Relaxed structures from a DFT study of the Si vacancy at the Si core of the Frank partial of vacancy type in SiC (P63mc)

They can include metastable forms and reference structures, such as a clean host or a free molecule. Learned potentials proposed many of the starting structures, and made any amorphous part.

The defect in the dipole's cell (C360Si359, charge +1, net moment 1 μB), relaxed in r2SCAN:
719
Lattice="15.9459 -19.0004 0.0069 16.0182 19.0004 0.1043 0 0 12.3107" pbc="T T T"
C 15.933 -9.074 0.032
C 21.251 -8.995 0.05
Si 19.47 -8.44 0.047
C 14.193 -6.487 0.049
C 19.476 -6.553 0.067
Si 15.978 -5.931 0.065
Si 21.229 -5.877 0.072
C 16.026 -4.061 0.098
C 21.24 -4.014 0.09
C 10.708 -3.705 0.066
Si 17.788 -3.442 0.101
Si 22.975 -3.354 0.079
Si 12.547 -3.335 0.099
C 17.866 -1.567 0.136
C 23.087 -1.491 0.092
Si 16.126 -0.938 0.149
Si 21.332 -0.939 0.143
C 8.989 2.865 0.119
C 19.504 3.418 0.135
Si 21.259 3.979 0.122
Si 16.031 4.056 0.142
C 10.688 5.604 0.114
Si 7.118 5.746 0.066
C 21.28 5.841 0.095
C 16.01 5.928 0.117
Si 12.456 6.373 0.115
Si 17.768 6.571 0.108
C 7.126 7.654 0.065
C 12.466 8.252 0.095
C 17.768 8.461 0.088
Si 10.658 8.68 0.087
Si 15.991 9.075 0.089
C 10.662 10.563 0.067
C 12.69 -1.51 0.179
Si 10.979 -0.869 0.23
C 28.264 -0.428 0.198
C 16.128 0.928 0.178
C 21.364 0.91 0.21
Si 14.39 1.55 0.198
Si 19.573 1.551 0.177
C 14.295 3.409 0.155
Si 10.733 3.745 0.151
C 11.044 0.919 0.289
Si 9.224 1.026 0.396
Si 6.359 0.232 1.225
C 7.999 -3.315 1.408
Si 4.462 -2.305 1.423
C 4.498 -0.357 1.352
Si 0.816 0.319 1.445
C 25.353 0.408 1.393
C 16.789 -16.755 1.48
C 18.619 -14.201 1.524
C 13.232 -14.036 1.509
Si 15.035 -13.487 1.52
Si 20.408 -13.518 1.55
C 15.04 -11.57 1.546
C 9.725 -11.077 1.53
Si 13.286 -10.817 1.542
C 7.943 -8.378 1.505
Si 11.513 -8.141 1.542
C 6.165 -5.671 1.479
Si 7.97 -5.219 1.464
C 2.633 -2.904 1.453
Si 24.223 -1.14 1.543
Si 27.266 0.515 1.503
C 6.351 2.286 1.481
Si 2.67 2.878 1.475
C 20.4 -11.588 1.574
Si 18.607 -10.998 1.563
C 18.596 -9.099 1.581
C 13.264 -8.927 1.557
C 23.925 -8.747 1.601
Si 16.828 -8.458 1.577
Si 22.117 -8.31 1.596
C 16.841 -6.569 1.601
C 22.117 -6.442 1.608
C 11.518 -6.261 1.558
Si 18.606 -5.941 1.609
Si 13.337 -5.83 1.59
Si 23.868 -5.726 1.607
C 18.641 -4.067 1.635
C 13.395 -3.982 1.634
C 23.85 -3.908 1.608
Si 15.178 -3.419 1.642
Si 20.388 -3.411 1.635
Si 9.817 -3.008 1.608
Si 25.504 -2.993 1.597
C 29.136 -2.975 1.598
C 30.94 -0.315 1.574
C 27.375 2.522 1.577
Si 29.203 3.027 1.589
Si 8.039 3.308 1.632
Si 23.866 3.838 1.628
C 8.029 5.218 1.618
C 23.928 5.669 1.609
C 18.642 5.928 1.647
Si 25.746 6.04 1.63
Si 9.776 6.096 1.645
Si 20.414 6.507 1.635
C 9.796 7.98 1.628
Si 7.982 8.373 1.605
C 15.122 8.42 1.632
C 20.418 8.389 1.619
Si 23.989 8.738 1.616
Si 13.327 8.938 1.63
Si 18.654 9.076 1.623
C 13.319 10.838 1.611
C 18.643 10.974 1.608
Si 11.51 11.297 1.602
Si 22.201 11.422 1.604
Si 16.859 11.628 1.607
C 11.496 13.218 1.589
C 16.845 13.55 1.591
Si 13.231 14.065 1.596
Si 18.642 14.172 1.582
Si 14.993 16.74 1.575
C 15.273 -1.555 1.686
C 20.474 -1.545 1.675
Si 13.546 -0.915 1.715
Si 18.721 -0.941 1.679
C 13.568 0.926 1.746
C 18.726 0.927 1.71
Si 16.971 1.562 1.707
C 11.679 3.321 1.701
C 16.901 3.437 1.681
C 22.096 3.362 1.678
Si 13.409 3.989 1.689
Si 18.644 4.054 1.673
C 13.371 5.84 1.658
Si 15.123 6.535 1.652
C 9.949 -1.178 1.798
Si 11.828 1.507 1.802
Si 22.196 1.519 1.826
C 8.765 -0.068 2.045
C 7.285 -0.558 2.612
Si 7.183 -2.507 2.902
Si 3.577 0.305 2.927
Si 24.51 1.265 2.873
C 14.046 -16.694 3.021
Si 15.881 -16.098 3.025
Si 8.846 -7.84 3.044
C 8.832 -5.944 3.021
Si 5.314 -4.945 3.011
C 5.349 -3.002 2.972
C 1.734 -0.327 2.972
C 3.589 2.237 3.006
Si 5.407 2.908 3.03
C 15.913 -14.174 3.054
Si 17.714 -13.557 3.067
Si 12.383 -13.294 3.055
C 17.715 -11.638 3.095
C 12.38 -11.382 3.075
Si 15.942 -10.97 3.09
Si 21.264 -10.888 3.122
Si 10.637 -10.556 3.07
C 15.933 -9.075 3.109
C 21.251 -8.999 3.129
C 10.6 -8.669 3.076
Si 14.177 -8.364 3.103
Si 19.472 -8.438 3.125
Si 24.8 -8.048 3.144
C 14.193 -6.487 3.127
C 19.479 -6.548 3.145
C 24.803 -6.177 3.144
Si 15.979 -5.931 3.143
Si 21.234 -5.871 3.148
Si 10.66 -5.567 3.096
Si 26.524 -5.276 3.14
C 10.708 -3.705 3.143
Si 22.992 -3.327 3.138
C 26.497 -3.339 3.136
Si 28.176 -2.357 3.118
C 23.162 -1.416 3.118
C 28.094 -0.278 3.084
Si 29.992 0.351 3.1
C 24.701 3.087 3.113
Si 26.552 3.328 3.137
C 5.383 4.871 3.082
C 26.598 5.25 3.148
Si 7.118 5.745 3.144
C 7.126 7.653 3.142
C 10.665 10.561 3.145
C 21.303 10.85 3.145
C 15.977 10.975 3.149
Si 14.177 11.542 3.149
Si 19.538 11.588 3.143
C 14.155 13.479 3.136
C 19.531 13.506 3.124
Si 15.935 14.179 3.129
C 15.915 16.108 3.115
Si 17.738 16.747 3.097
C 16.027 -4.06 3.175
C 21.252 -4 3.164
Si 17.788 -3.44 3.178
Si 12.546 -3.334 3.176
C 17.865 -1.566 3.211
Si 16.126 -0.936 3.224
Si 21.357 -0.918 3.209
C 16.132 0.929 3.245
C 8.989 2.865 3.196
C 14.294 3.409 3.23
C 19.492 3.421 3.217
Si 10.733 3.745 3.228
Si 21.242 3.996 3.212
Si 16.03 4.056 3.217
C 10.688 5.604 3.191
C 16.01 5.928 3.192
C 21.273 5.854 3.179
Si 23.066 6.345 3.153
Si 12.456 6.372 3.193
Si 17.767 6.571 3.183
C 12.468 8.25 3.173
C 23.073 8.214 3.153
C 17.768 8.461 3.165
Si 10.66 8.678 3.164
Si 21.317 8.963 3.156
Si 15.991 9.074 3.166
C 12.688 -1.51 3.255
Si 10.978 -0.869 3.307
C 21.297 0.917 3.329
Si 14.391 1.55 3.27
Si 19.548 1.553 3.267
C 11.043 0.919 3.365
Si 9.223 1.026 3.474
Si 6.361 0.232 4.304
C 4.501 -0.357 4.43
Si 7.97 -5.219 4.542
C 7.999 -3.315 4.486
C 2.635 -2.904 4.531
Si 4.463 -2.305 4.502
Si 0.8 0.321 4.519
C 25.263 0.453 4.472
C 16.784 -16.755 4.558
C 18.617 -14.202 4.602
C 13.231 -14.039 4.588
Si 15.032 -13.489 4.598
Si 20.407 -13.519 4.628
C 15.039 -11.571 4.623
C 9.727 -11.094 4.601
Si 18.607 -10.998 4.641
Si 13.285 -10.82 4.619
C 13.264 -8.929 4.634
C 7.945 -8.379 4.582
Si 11.514 -8.139 4.619
C 11.518 -6.26 4.635
C 6.166 -5.671 4.557
Si 24.227 -1.116 4.637
C 30.901 -0.311 4.642
Si 27.195 0.532 4.598
C 6.351 2.286 4.559
Si 2.668 2.877 4.554
Si 14.981 16.747 4.649
C 20.4 -11.59 4.653
C 18.596 -9.098 4.658
C 23.924 -8.751 4.68
Si 16.828 -8.459 4.655
Si 22.117 -8.31 4.673
C 16.841 -6.569 4.678
C 22.117 -6.44 4.684
Si 18.607 -5.94 4.687
Si 13.337 -5.829 4.668
Si 23.866 -5.718 4.68
C 18.643 -4.065 4.71
C 13.395 -3.981 4.711
C 23.844 -3.893 4.678
Si 15.177 -3.418 4.719
Si 20.391 -3.409 4.709
Si 9.817 -3.008 4.686
Si 25.5 -2.984 4.678
C 29.116 -2.943 4.663
C 20.486 -1.545 4.738
Si 18.723 -0.94 4.749
C 27.366 2.52 4.663
Si 29.193 3.025 4.671
Si 8.039 3.308 4.71
Si 23.871 3.802 4.671
Si 18.631 4.059 4.75
C 8.029 5.218 4.696
C 23.929 5.648 4.675
C 13.371 5.839 4.735
C 18.636 5.932 4.725
Si 25.751 6.009 4.691
Si 9.777 6.096 4.723
Si 15.124 6.534 4.729
Si 20.405 6.518 4.712
C 9.797 7.98 4.706
Si 7.981 8.37 4.684
C 15.123 8.419 4.709
C 20.414 8.396 4.696
Si 23.992 8.736 4.691
Si 13.328 8.935 4.708
Si 18.652 9.079 4.7
C 13.32 10.834 4.689
C 18.642 10.975 4.685
Si 11.512 11.292 4.683
Si 22.201 11.421 4.682
Si 16.859 11.629 4.685
C 11.499 13.21 4.674
C 16.847 13.549 4.668
Si 13.224 14.075 4.669
Si 18.643 14.172 4.66
C 15.271 -1.554 4.76
Si 13.545 -0.914 4.791
C 13.569 0.927 4.82
C 18.693 0.926 4.79
Si 16.953 1.562 4.785
C 11.679 3.321 4.778
C 16.891 3.438 4.758
C 22.086 3.363 4.753
Si 13.409 3.989 4.766
C 9.95 -1.177 4.876
Si 11.828 1.507 4.877
Si 22.158 1.518 4.925
C 8.766 -0.068 5.123
C 7.286 -0.558 5.69
Si 7.183 -2.508 5.98
C 1.729 -0.328 6.043
Si 3.574 0.304 6.001
Si 24.459 1.27 5.959
C 14.038 -16.695 6.102
Si 15.875 -16.1 6.104
C 15.911 -14.175 6.132
Si 17.712 -13.558 6.144
Si 12.379 -13.297 6.131
Si 10.636 -10.558 6.141
Si 8.846 -7.841 6.121
C 8.832 -5.944 6.099
Si 5.314 -4.945 6.089
C 5.349 -3.002 6.05
C 3.588 2.236 6.083
Si 5.407 2.908 6.107
C 17.715 -11.639 6.173
C 12.379 -11.383 6.153
Si 15.941 -10.971 6.167
Si 21.263 -10.888 6.2
C 15.933 -9.076 6.187
C 21.251 -8.999 6.206
C 10.6 -8.67 6.15
Si 14.177 -8.365 6.179
Si 19.471 -8.438 6.203
Si 24.799 -8.048 6.219
C 14.193 -6.488 6.204
C 19.478 -6.549 6.223
C 24.801 -6.176 6.216
Si 15.978 -5.931 6.22
Si 21.233 -5.873 6.225
Si 10.66 -5.567 6.173
Si 26.522 -5.275 6.219
C 21.248 -4.004 6.24
C 10.709 -3.704 6.221
Si 22.985 -3.326 6.215
C 26.491 -3.341 6.216
Si 28.162 -2.35 6.2
C 23.144 -1.42 6.195
C 28.049 -0.276 6.168
Si 29.967 0.351 6.182
C 24.69 3.09 6.19
Si 26.538 3.324 6.21
C 5.383 4.871 6.159
C 26.595 5.248 6.225
Si 7.118 5.745 6.222
C 21.266 5.864 6.249
Si 23.063 6.346 6.217
C 7.126 7.653 6.221
C 23.072 8.215 6.225
C 17.768 8.463 6.244
Si 10.66 8.678 6.243
Si 21.316 8.963 6.233
Si 15.99 9.075 6.245
C 10.664 10.561 6.224
C 21.303 10.851 6.223
C 15.976 10.976 6.227
Si 14.177 11.543 6.223
Si 19.538 11.588 6.221
C 14.154 13.48 6.206
C 19.531 13.506 6.202
Si 15.934 14.179 6.203
C 15.912 16.109 6.185
Si 17.736 16.747 6.171
C 16.025 -4.061 6.252
Si 17.786 -3.441 6.253
Si 12.547 -3.334 6.254
C 17.859 -1.567 6.28
C 12.69 -1.509 6.333
Si 16.121 -0.936 6.298
Si 21.342 -0.921 6.283
C 16.119 0.93 6.325
Si 14.384 1.551 6.349
Si 19.512 1.554 6.339
C 8.99 2.865 6.274
C 14.291 3.409 6.309
C 19.479 3.425 6.29
Si 10.734 3.745 6.306
Si 21.226 4.01 6.276
Si 16.027 4.057 6.296
C 10.688 5.604 6.269
C 16.009 5.929 6.271
Si 12.457 6.372 6.271
Si 17.766 6.573 6.263
C 12.468 8.25 6.251
Si 10.979 -0.869 6.385
C 11.045 0.92 6.443
C 21.243 0.912 6.399
Si 9.225 1.026 6.551
Si 6.36 0.232 7.38
C 4.498 -0.357 7.506
C 16.783 -16.757 7.635
C 6.166 -5.671 7.635
Si 7.97 -5.219 7.62
C 7.999 -3.315 7.564
C 2.633 -2.904 7.607
Si 4.462 -2.305 7.578
Si 0.803 0.319 7.59
C 25.224 0.451 7.624
C 6.351 2.285 7.636
Si 2.667 2.876 7.631
C 18.617 -14.202 7.679
C 13.226 -14.041 7.668
Si 15.029 -13.491 7.675
Si 20.407 -13.519 7.705
C 15.038 -11.572 7.701
C 20.4 -11.589 7.731
C 9.724 -11.081 7.674
Si 18.606 -10.999 7.718
Si 13.284 -10.819 7.695
C 18.595 -9.099 7.735
C 13.263 -8.928 7.711
Si 16.827 -8.459 7.732
C 7.943 -8.379 7.659
Si 22.117 -8.311 7.75
Si 11.513 -8.141 7.696
C 11.518 -6.261 7.712
Si 13.337 -5.83 7.745
C 23.842 -3.906 7.749
C 29.125 -2.967 7.726
Si 24.195 -1.126 7.726
C 30.913 -0.315 7.707
Si 27.161 0.532 7.726
Si 23.852 3.833 7.723
C 23.921 5.669 7.743
C 16.845 13.55 7.744
Si 13.227 14.068 7.741
Si 18.642 14.172 7.737
Si 14.983 16.741 7.721
C 23.924 -8.748 7.758
C 16.839 -6.571 7.755
C 22.115 -6.442 7.762
Si 18.604 -5.943 7.764
Si 23.865 -5.723 7.753
C 18.635 -4.07 7.787
C 13.396 -3.981 7.788
Si 15.178 -3.418 7.797
Si 20.38 -3.418 7.782
Si 9.817 -3.008 7.763
Si 25.489 -2.981 7.754
C 15.274 -1.553 7.84
C 20.453 -1.557 7.799
Si 18.703 -0.941 7.821
C 27.353 2.517 7.75
Si 29.182 3.021 7.751
Si 8.039 3.308 7.787
C 16.889 3.439 7.838
C 22.064 3.39 7.81
Si 13.408 3.989 7.846
Si 18.631 4.06 7.828
C 8.029 5.218 7.774
C 13.371 5.84 7.814
C 18.638 5.933 7.805
Si 25.743 6.03 7.755
Si 9.776 6.096 7.8
Si 15.123 6.535 7.808
Si 20.408 6.515 7.792
C 9.796 7.98 7.784
Si 7.981 8.372 7.762
C 15.122 8.42 7.788
C 20.416 8.394 7.777
Si 23.989 8.736 7.766
Si 13.327 8.938 7.786
Si 18.653 9.078 7.779
C 13.318 10.838 7.766
C 18.642 10.975 7.763
Si 11.509 11.297 7.763
Si 22.201 11.421 7.759
Si 16.859 11.629 7.762
C 11.494 13.218 7.756
Si 13.547 -0.914 7.87
C 13.569 0.927 7.902
C 18.67 0.926 7.867
Si 22.093 1.545 7.943
Si 16.939 1.563 7.864
C 11.679 3.321 7.857
C 9.95 -1.177 7.954
Si 11.828 1.507 7.957
C 8.766 -0.067 8.2
C 7.285 -0.558 8.767
Si 24.273 1.363 8.947
C 5.348 -3.002 9.127
Si 7.183 -2.507 9.058
C 28.19 -0.414 9.065
C 1.729 -0.328 9.119
Si 3.574 0.304 9.078
C 14.032 -16.705 9.18
Si 15.875 -16.103 9.181
C 15.91 -14.177 9.21
Si 17.713 -13.559 9.221
Si 12.377 -13.286 9.206
C 12.38 -11.376 9.23
Si 15.941 -10.97 9.244
Si 10.634 -10.557 9.218
C 10.599 -8.67 9.229
Si 8.845 -7.841 9.198
C 8.832 -5.945 9.177
Si 5.314 -4.945 9.166
C 23.068 -1.482 9.232
C 3.589 2.236 9.16
Si 5.407 2.908 9.184
C 24.677 3.13 9.239
Si 26.512 3.376 9.249
C 5.383 4.871 9.237
Si 17.736 16.746 9.248
C 17.714 -11.64 9.25
Si 21.264 -10.886 9.278
C 15.933 -9.075 9.264
C 21.251 -8.996 9.286
Si 14.176 -8.364 9.257
Si 19.47 -8.44 9.281
Si 24.797 -8.04 9.3
C 19.475 -6.553 9.301
C 14.193 -6.487 9.281
C 24.799 -6.165 9.297
Si 15.978 -5.931 9.297
Si 21.228 -5.877 9.302
Si 10.66 -5.567 9.251
Si 26.516 -5.259 9.302
C 16.025 -4.061 9.33
C 21.235 -4.015 9.317
C 10.709 -3.705 9.299
Si 17.787 -3.442 9.333
Si 12.547 -3.334 9.332
Si 22.968 -3.347 9.277
C 26.482 -3.313 9.299
Si 28.181 -2.373 9.265
Si 21.3 -0.939 9.332
Si 29.983 0.336 9.257
C 26.585 5.29 9.288
C 10.688 5.604 9.347
Si 7.117 5.746 9.3
C 21.272 5.854 9.336
Si 23.067 6.342 9.299
Si 12.456 6.373 9.349
Si 17.767 6.572 9.342
C 7.126 7.654 9.298
C 23.074 8.212 9.306
C 12.467 8.252 9.329
C 17.768 8.462 9.322
Si 10.658 8.68 9.32
Si 21.318 8.962 9.312
Si 15.991 9.075 9.323
C 10.662 10.563 9.302
C 21.304 10.85 9.301
C 15.976 10.976 9.304
Si 14.177 11.544 9.301
Si 19.538 11.587 9.299
C 14.154 13.481 9.284
C 19.53 13.506 9.279
Si 15.934 14.179 9.28
C 15.912 16.108 9.262
C 17.864 -1.567 9.366
C 12.691 -1.51 9.412
Si 16.124 -0.936 9.381
C 16.124 0.93 9.412
C 21.215 0.9 9.435
Si 14.386 1.55 9.432
Si 19.498 1.551 9.408
C 8.99 2.865 9.352
C 14.293 3.409 9.389
C 19.485 3.422 9.37
Si 10.733 3.745 9.384
Si 21.237 3.998 9.354
Si 16.028 4.056 9.377
C 16.01 5.929 9.351
Si 10.98 -0.869 9.463
C 11.045 0.919 9.522
Si 9.224 1.026 9.63
Si 6.36 0.232 10.458
C 7.999 -3.315 10.641
C 4.498 -0.357 10.583
C 16.787 -16.757 10.711
C 13.233 -14.019 10.744
C 7.943 -8.379 10.737
C 6.165 -5.671 10.712
Si 7.97 -5.219 10.697
C 2.633 -2.904 10.685
Si 4.462 -2.305 10.656
Si 0.808 0.318 10.669
C 23.98 0.76 10.742
C 6.351 2.286 10.714
Si 2.669 2.877 10.708
C 18.617 -14.202 10.757
Si 15.038 -13.483 10.753
Si 20.407 -13.519 10.782
C 15.041 -11.567 10.779
C 20.4 -11.589 10.808
C 9.725 -11.083 10.757
Si 18.606 -10.999 10.796
Si 13.286 -10.815 10.772
C 18.595 -9.1 10.813
C 13.264 -8.927 10.789
C 23.924 -8.747 10.835
Si 16.827 -8.459 10.809
Si 22.12 -8.303 10.828
Si 11.513 -8.14 10.774
C 16.839 -6.57 10.833
C 22.123 -6.428 10.84
C 11.518 -6.261 10.79
Si 18.604 -5.943 10.842
Si 13.337 -5.83 10.823
Si 23.875 -5.69 10.833
C 23.855 -3.849 10.832
Si 9.817 -3.008 10.841
C 29.127 -2.961 10.813
Si 25.495 -2.874 10.829
Si 23.962 -1.083 10.806
C 30.921 -0.319 10.789
C 27.347 2.859 10.827
Si 29.202 3.026 10.826
Si 23.871 3.812 10.805
C 23.926 5.651 10.835
Si 25.745 6.029 10.841
Si 7.981 8.373 10.839
Si 23.989 8.737 10.846
C 13.319 10.838 10.844
C 18.643 10.975 10.841
Si 11.51 11.297 10.838
Si 22.201 11.422 10.837
Si 16.859 11.629 10.84
C 11.498 13.216 10.826
C 16.845 13.55 10.822
Si 13.228 14.071 10.822
Si 18.642 14.172 10.814
Si 14.987 16.739 10.8
C 18.638 -4.068 10.867
C 13.396 -3.982 10.867
Si 15.178 -3.419 10.875
Si 20.387 -3.417 10.866
C 15.274 -1.554 10.92
C 20.474 -1.55 10.897
Si 13.547 -0.915 10.949
Si 18.716 -0.943 10.909
Si 22.133 1.466 10.928
Si 8.039 3.308 10.865
C 11.679 3.321 10.935
C 22.106 3.32 10.885
C 16.896 3.437 10.918
Si 13.409 3.989 10.924
Si 18.638 4.056 10.908
C 8.029 5.218 10.851
C 13.371 5.84 10.892
C 18.641 5.93 10.884
Si 9.776 6.096 10.878
Si 15.123 6.535 10.886
Si 20.412 6.512 10.872
C 9.796 7.981 10.861
C 15.122 8.42 10.865
C 20.417 8.392 10.855
Si 13.327 8.938 10.863
Si 18.654 9.078 10.857
C 9.95 -1.178 11.032
C 13.569 0.926 10.981
C 18.699 0.924 10.958
Si 11.828 1.507 11.036
Si 16.956 1.561 10.951
C 8.765 -0.068 11.278
C 7.285 -0.558 11.845
Si 7.182 -2.507 12.135
Si 5.314 -4.944 12.244
C 5.348 -3.002 12.205
C 1.732 -0.327 12.199
Si 3.575 0.305 12.157
C 3.59 2.237 12.238
C 14.043 -16.705 12.253
Si 15.882 -16.101 12.256
C 15.913 -14.175 12.287
Si 17.715 -13.557 12.3
Si 12.386 -13.28 12.29
C 17.715 -11.639 12.329
C 12.381 -11.373 12.309
Si 15.943 -10.968 12.324
Si 10.634 -10.556 12.3
C 10.599 -8.67 12.307
Si 14.177 -8.364 12.336
Si 8.845 -7.841 12.276
C 8.832 -5.944 12.254
Si 10.66 -5.567 12.329
Si 30.021 0.33 12.337
Si 24.681 1.361 12.289
Si 5.407 2.908 12.262
C 5.383 4.871 12.314
C 15.914 16.108 12.343
Si 17.737 16.747 12.327
Si 21.264 -10.886 12.354
Si 24.798 -8.04 12.372
C 24.8 -6.164 12.37
Si 26.52 -5.259 12.364
C 26.492 -3.31 12.357
Si 28.203 -2.378 12.367
C 24.679 3.137 12.379
Si 26.555 3.413 12.407
C 26.586 5.305 12.403
Si 23.07 6.342 12.382
C 23.075 8.212 12.385
Si 21.319 8.962 12.39
C 21.304 10.85 12.378
C 15.977 10.976 12.382
Si 14.177 11.544 12.379
Si 19.538 11.588 12.376
C 14.154 13.481 12.365
C 19.53 13.506 12.357
Si 15.935 14.179 12.36
